Relaxed crystal structures

LaHO (F-43m), relaxed in r2SCAN:
{"group": "F-43m", "cell": {"a": 5.673}, "sites": [["La", "4a", 0, 0, 0], ["O", "4c", 0.25, 0.25, 0.25], ["H", "4d", 0.75, 0.75, 0.75]]}

La4O5F2 (R-3m), relaxed in r2SCAN:
{"group": "R-3m", "cell": {"a": 3.995, "c": 38.495}, "sites": [["La", "6c", 0, 0, 0.3716], ["La", "6c", 0, 0, 0.2153], ["O", "3a", 0, 0, 0], ["O", "6c", 0, 0, 0.4346], ["O", "6c", 0, 0, 0.2784], ["F", "6c", 0, 0, 0.1472]]}
